Relaxed structures: Fm-3m Co(110) on R-3m CuAlO2(01-12)

6 cells of Co(110) on 3 of CuAlO2(01-12), with [1-1-1] along [01-1-1]; the film is strained by −0.9% and −3.1% in the plane and +2.2% along its normal. The learned potential PET-MAD placed the film on the substrate, for up to three pairs of terminations. DFT then relaxed up to 6 Å on each side of the interface, with the rest of the substrate held and the rest of the film rigid, and the same atoms of each slab alone.

The interface (Al24Co60Cu24O48), relaxed in r2SCAN+rVV10:
156
Lattice="0 5.8806 0 -8.5029 0 0 0 0 44.8" pbc="T T F"
O -7.087 2.818 7.064
O -4.253 2.818 7.064
O -1.418 2.818 7.064
Cu -7.086 1.032 7.552
Cu -4.251 1.032 7.552
Cu -1.417 1.032 7.552
Al -5.669 3.791 7.629
Al -2.835 3.791 7.629
Al -0.001 3.791 7.629
O -7.087 5.087 7.974
O -4.252 5.087 7.974
O -1.418 5.087 7.974
O -5.67 3.541 9.462
O -2.835 3.541 9.462
O -0.001 3.541 9.462
Cu -8.502 1.752 9.933
Cu -5.668 1.752 9.933
Cu -2.833 1.752 9.933
Al -7.087 4.711 9.903
Al -4.253 4.711 9.903
Al -1.418 4.711 9.903
O -5.669 5.853 10.411
O -2.835 5.853 10.411
O 0 5.853 10.411
O -7.086 4.255 11.759
O -4.252 4.255 11.759
O -1.417 4.255 11.759
Cu -7.086 2.466 12.269
Cu -4.252 2.466 12.269
Cu -1.417 2.466 12.269
Al -5.669 5.406 12.269
Al -2.834 5.406 12.269
Al 0 5.406 12.269
O -7.086 0.677 12.787
O -4.252 0.677 12.787
O -1.417 0.677 12.787
O -5.669 4.937 14.108
O -2.834 4.937 14.108
O 0 4.937 14.108
Al -7.086 0.208 14.627
Al -4.252 0.208 14.627
Al -1.417 0.208 14.627
Cu -5.669 3.148 14.627
Cu -2.834 3.148 14.627
Cu 0 3.148 14.627
O -5.669 1.36 15.145
O -2.834 1.36 15.145
O 0 1.36 15.145
O -7.086 5.62 16.466
O -4.252 5.62 16.466
O -1.417 5.62 16.466
Al -5.669 0.891 16.984
Al -2.834 0.891 16.984
Al 0 0.891 16.984
Cu -7.086 3.832 16.984
Cu -4.252 3.832 16.984
Cu -1.417 3.832 16.984
O -7.086 2.043 17.503
O -4.252 2.043 17.503
O -1.417 2.043 17.503
O -5.669 0.422 18.824
O -2.834 0.422 18.824
O 0 0.422 18.824
Al -7.086 1.574 19.342
Al -4.252 1.574 19.342
Al -1.417 1.574 19.342
Cu -5.669 4.515 19.342
Cu -2.834 4.515 19.342
Cu 0 4.515 19.342
O -5.669 2.732 19.852
O -2.831 2.727 19.859
O -0.003 2.73 19.868
O -7.08 1.122 21.185
O -4.258 1.111 21.184
O -1.416 1.103 21.184
Al -2.827 2.241 21.701
Al -5.673 2.277 21.684
Al -0.003 2.256 21.713
Cu -7.061 5.217 21.659
Cu -4.249 5.211 21.685
Cu -1.444 5.195 21.675
O -4.238 3.423 22.175
O -1.428 3.429 22.233
O -7.089 3.454 22.204
O -8.49 1.826 23.519
O -2.849 1.761 23.548
O -5.668 1.852 23.549
Al -7.085 3.047 24.034
Al -4.256 3.005 23.979
Cu -5.683 0.07 24.102
Al -1.42 2.951 24.062
Cu -2.815 0.001 24.319
O -5.633 4.137 24.523
O -2.854 3.984 24.639
O -0.023 3.911 24.835
Cu -8.401 0.8 25.159
Co -5.019 4.896 26.371
Co -6.293 1.04 26.512
Co -2.007 1.071 26.537
Co -7.758 2.921 26.523
Co -3.319 3.04 26.478
Co -0.706 4.895 26.485
Co -8.419 0.967 27.631
Co -4.158 1.012 27.558
Co -5.576 2.961 27.634
Co -7.004 4.922 27.675
Co -2.758 4.96 27.713
Co -1.347 2.953 27.776
Co -6.29 1.016 28.927
Co -7.711 2.97 28.95
Co -3.482 2.967 28.927
Co -4.88 4.937 28.868
Co -0.63 4.928 28.945
Co -2.056 1.01 28.967
Co -8.422 1.014 30.183
Co -4.181 1.002 30.157
Co -5.589 2.974 30.174
Co -1.341 2.969 30.208
Co -7 4.939 30.169
Co -2.762 4.923 30.18
Co -6.297 1.015 31.438
Co -2.053 1.003 31.445
Co -7.712 2.975 31.437
Co -3.474 2.965 31.431
Co -4.883 4.933 31.424
Co -0.626 4.933 31.437
Co -8.425 1.011 32.683
Co -4.174 1.011 32.683
Co -5.591 2.971 32.683
Co -1.339 2.971 32.683
Co -7.008 4.931 32.683
Co -2.756 4.931 32.683
Co -6.299 1.011 33.948
Co -2.048 1.011 33.948
Co -7.716 2.971 33.948
Co -3.465 2.971 33.948
Co -4.882 4.931 33.948
Co -0.631 4.931 33.948
Co -8.425 1.011 35.213
Co -4.174 1.011 35.213
Co -5.591 2.971 35.213
Co -1.339 2.971 35.213
Co -7.008 4.931 35.213
Co -2.756 4.931 35.213
Co -6.299 1.011 36.478
Co -2.048 1.011 36.478
Co -7.716 2.971 36.478
Co -3.465 2.971 36.478
Co -4.882 4.931 36.478
Co -0.631 4.931 36.478
Co -8.425 1.011 37.743
Co -4.174 1.011 37.743
Co -5.591 2.971 37.743
Co -1.339 2.971 37.743
Co -7.008 4.931 37.743
Co -2.756 4.931 37.743

The strained slab of Fm-3m Co(110) alone (Co60), relaxed in r2SCAN+rVV10:
60
Lattice="0 5.8806 0 -8.5029 0 0 0 0 25.6" pbc="T T F"
Co -6.302 1.023 7.28
Co -2.05 1.023 7.28
Co -7.719 2.983 7.28
Co -3.467 2.983 7.28
Co -4.884 4.943 7.28
Co -0.633 4.943 7.28
Co -8.427 1.022 8.382
Co -4.175 1.022 8.382
Co -5.592 2.982 8.382
Co -1.341 2.982 8.382
Co -7.01 4.943 8.382
Co -2.758 4.943 8.382
Co -6.301 1.022 9.66
Co -2.05 1.022 9.66
Co -7.718 2.983 9.66
Co -3.467 2.983 9.66
Co -4.884 4.943 9.66
Co -0.632 4.943 9.66
Co -8.427 1.022 10.914
Co -4.175 1.022 10.914
Co -5.593 2.983 10.914
Co -1.341 2.983 10.914
Co -7.01 4.943 10.914
Co -2.758 4.943 10.914
Co -6.301 1.022 12.181
Co -2.05 1.022 12.181
Co -7.718 2.983 12.181
Co -3.467 2.983 12.181
Co -4.884 4.943 12.181
Co -0.633 4.943 12.181
Co -8.427 1.023 13.432
Co -4.176 1.023 13.432
Co -5.593 2.983 13.432
Co -1.341 2.983 13.432
Co -7.01 4.943 13.432
Co -2.758 4.943 13.432
Co -6.301 1.023 14.698
Co -2.05 1.023 14.698
Co -7.718 2.983 14.698
Co -3.467 2.983 14.698
Co -4.884 4.943 14.698
Co -0.633 4.943 14.698
Co -8.427 1.023 15.963
Co -4.176 1.023 15.963
Co -5.593 2.983 15.963
Co -1.341 2.983 15.963
Co -7.01 4.943 15.963
Co -2.758 4.943 15.963
Co -6.301 1.023 17.228
Co -2.05 1.023 17.228
Co -7.718 2.983 17.228
Co -3.467 2.983 17.228
Co -4.884 4.943 17.228
Co -0.633 4.943 17.228
Co -8.427 1.023 18.493
Co -4.176 1.023 18.493
Co -5.593 2.983 18.493
Co -1.341 2.983 18.493
Co -7.01 4.943 18.493
Co -2.758 4.943 18.493
